Relaxed crystal structures

RbLiCrO4 (P31c), relaxed in PBE:
{"group": "P31c", "cell": {"a": 5.482, "c": 9.296}, "sites": [["Rb", "2a", 0, 0, 0], ["Li", "2b", "1/3", "2/3", 0.8178], ["Cr", "2b", "1/3", "2/3", 0.2059], ["O", "2b", "1/3", "2/3", 0.0278], ["O", "6c", 0.3545, 0.392, 0.2629]]}

RbCrO3F (Cc), relaxed in r2SCAN:
{"group": "Ia", "cell": {"a": 5.57, "b": 13.632, "c": 5.6, "beta": 90.13}, "sites": [["Rb", "4a", 0.25, 0.6264, 0], ["Cr", "4a", 0.2556, 0.1255, 0.0257], ["O", "4a", 0.4753, 0.1978, 0.0779], ["O", "4a", 0.0232, 0.1853, 0.9419], ["O", "4a", 0.1976, 0.0627, 0.2603], ["F", "4a", 0.3448, 0.0459, 0.7939]]}

Rb2CrO4 (P-3m1), relaxed in r2SCAN:
{"group": "P-3m1", "cell": {"a": 6.173, "c": 8.246}, "sites": [["Rb", "1a", 0, 0, 0], ["Rb", "1b", 0, 0, 0.5], ["Rb", "2d", "1/3", "2/3", 0.8174], ["Cr", "2d", "1/3", "2/3", 0.2927], ["O", "2d", "1/3", "2/3", 0.4894], ["O", "6i", 0.1886, 0.8114, 0.224]]}

CsRbCrO4 (C2/m), relaxed in r2SCAN:
{"group": "C2/m", "cell": {"a": 13.072, "b": 6.064, "c": 8.255, "beta": 121.15}, "sites": [["Rb", "4i", 0.5421, 0, 0.2529], ["Cs", "4i", 0.1407, 0, 0.7466], ["Cr", "4i", 0.1878, 0, 0.221], ["O", "4i", 0.1342, 0, 0.3622], ["O", "4i", 0.3355, 0, 0.3433], ["O", "8j", 0.1427, 0.2213, 0.0868]]}

RbKCrO4 (P3m1), relaxed in r2SCAN:
{"group": "P3m1", "cell": {"a": 6.091, "c": 7.935}, "sites": [["K", "1a", 0, 0, 0], ["Rb", "1a", 0, 0, 0.5003], ["Rb", "1b", "1/3", "2/3", 0.8337], ["K", "1c", "2/3", "1/3", 0.1834], ["Cr", "1b", "1/3", "2/3", 0.2854], ["Cr", "1c", "2/3", "1/3", 0.714], ["O", "1b", "1/3", "2/3", 0.4895], ["O", "1c", "2/3", "1/3", 0.5093], ["O", "3d", 0.1868, 0.8132, 0.2133], ["O", "3d", 0.813, 0.187, 0.7863]]}
